Relaxed crystal structures

CsAg2ICl2 (P21/m), relaxed in r2SCAN+rVV10:
{"group": "P2_1/m", "cell": {"a": 7.672, "b": 5.809, "c": 8.823, "beta": 108.43}, "sites": [["Cs", "2e", 0.1639, 0.25, 0.3578], ["Ag", "4f", 0.3945, 0.5009, 0.8352], ["I", "2e", 0.7342, 0.25, 0.9276], ["Cl", "2e", 0.0999, 0.25, 0.7235], ["Cl", "2e", 0.63, 0.25, 0.414]]}

CsICl2 (R-3m), relaxed in r2SCAN+rVV10:
{"group": "R-3m", "cell": {"a": 6.22, "c": 12.278}, "sites": [["Cs", "3a", 0, 0, 0], ["I", "3b", 0, 0, 0.5], ["Cl", "6c", 0, 0, 0.2919]]}

Cs2AgICl6 (I4/mmm), relaxed in r2SCAN+rVV10:
{"group": "I4/mmm", "cell": {"a": 7.432, "c": 11.634}, "sites": [["Cs", "4d", 0, 0.5, 0.25], ["I", "2a", 0, 0, 0], ["Ag", "2b", 0, 0, 0.5], ["Cl", "8h", 0.2438, 0.2438, 0], ["Cl", "4e", 0, 0, 0.2924]]}

CsCl3 (P4/mmm), relaxed in r2SCAN:
{"group": "P4/mmm", "cell": {"a": 4.592, "c": 7.732}, "sites": [["Cs", "1d", 0.5, 0.5, 0.5], ["Cl", "1a", 0, 0, 0], ["Cl", "2g", 0, 0, 0.2978]]}

CsCl2 (P42/nmc), relaxed in r2SCAN:
{"group": "P4_2/nmc", "origin": 2, "cell": {"a": 6.508, "c": 11.325}, "sites": [["Cs", "4d", 0.25, 0.25, 0.1329], ["Cl", "2a", 0.75, 0.25, 0.75], ["Cl", "2b", 0.75, 0.25, 0.25], ["Cl", "4c", 0.75, 0.25, 0.0418]]}

CsCl5 (I4/mmm), relaxed in r2SCAN+rVV10:
{"group": "I4/mmm", "cell": {"a": 7.559, "c": 6.776}, "sites": [["Cs", "2b", 0, 0, 0.5], ["Cl", "2a", 0, 0, 0], ["Cl", "8i", 0.3614, 0, 0]]}

CsAg2I2Cl (P4/mmm), relaxed in r2SCAN+rVV10:
{"group": "P4/mmm", "cell": {"a": 5.056, "c": 8.002}, "sites": [["Cl", "1a", 0, 0, 0], ["Cs", "1b", 0, 0, 0.5], ["Ag", "2f", 0, 0.5, 0], ["I", "2h", 0.5, 0.5, 0.2509]]}

AgI (P3121), relaxed in r2SCAN+rVV10:
{"group": "P3_121", "cell": {"a": 4.441, "c": 10.743}, "sites": [["Ag", "3a", 0.531, 0, "1/3"], ["I", "3b", 0.5156, 0, "5/6"]]}
